Relaxed structures from a DFT study of gaseous MoF3Cl3; name: trichlorotrifluoromolybdenum

They can include metastable forms and fragments. An ion may have rearranged or come apart. Learned potentials proposed many of the starting structures.

The neutral form of MoF3Cl3 (3 Cl, 3 F and 1 Mo atoms, singlet), relaxed in ωB97X-D3(BJ):
7
pbc="F F F"
Mo 0.004 -0.031 0
F -0.397 -0.153 1.774
F 0.416 0.024 -1.776
F 0.244 -1.85 -0.04
Cl 2.191 0.185 0.512
Cl -2.167 -0.368 -0.515
Cl -0.291 2.194 0.044

The cation of MoF3Cl3 (3 Cl, 3 F and 1 Mo atoms, charge +1, doublet), relaxed in ωB97X-D3(BJ):
7
pbc="F F F"
Mo 0.201 -0.152 0.12
F -0.452 0.38 1.709
F 1.746 0.634 0.545
F 0.857 -0.442 -1.528
Cl 0.185 -2.239 0.644
Cl -0.585 1.977 -0.739
Cl -1.951 -0.158 -0.751

The anion of MoF3Cl3 (3 Cl, 3 F and 1 Mo atoms, charge -1, doublet), relaxed in ωB97X-D3(BJ):
7
pbc="F F F"
Mo 0.008 -0.051 -0.001
F -0.382 -0.139 1.79
F 0.399 0.022 -1.792
F 0.313 -1.914 -0.021
Cl 2.271 0.276 0.505
Cl -2.243 -0.455 -0.508
Cl -0.366 2.26 0.027
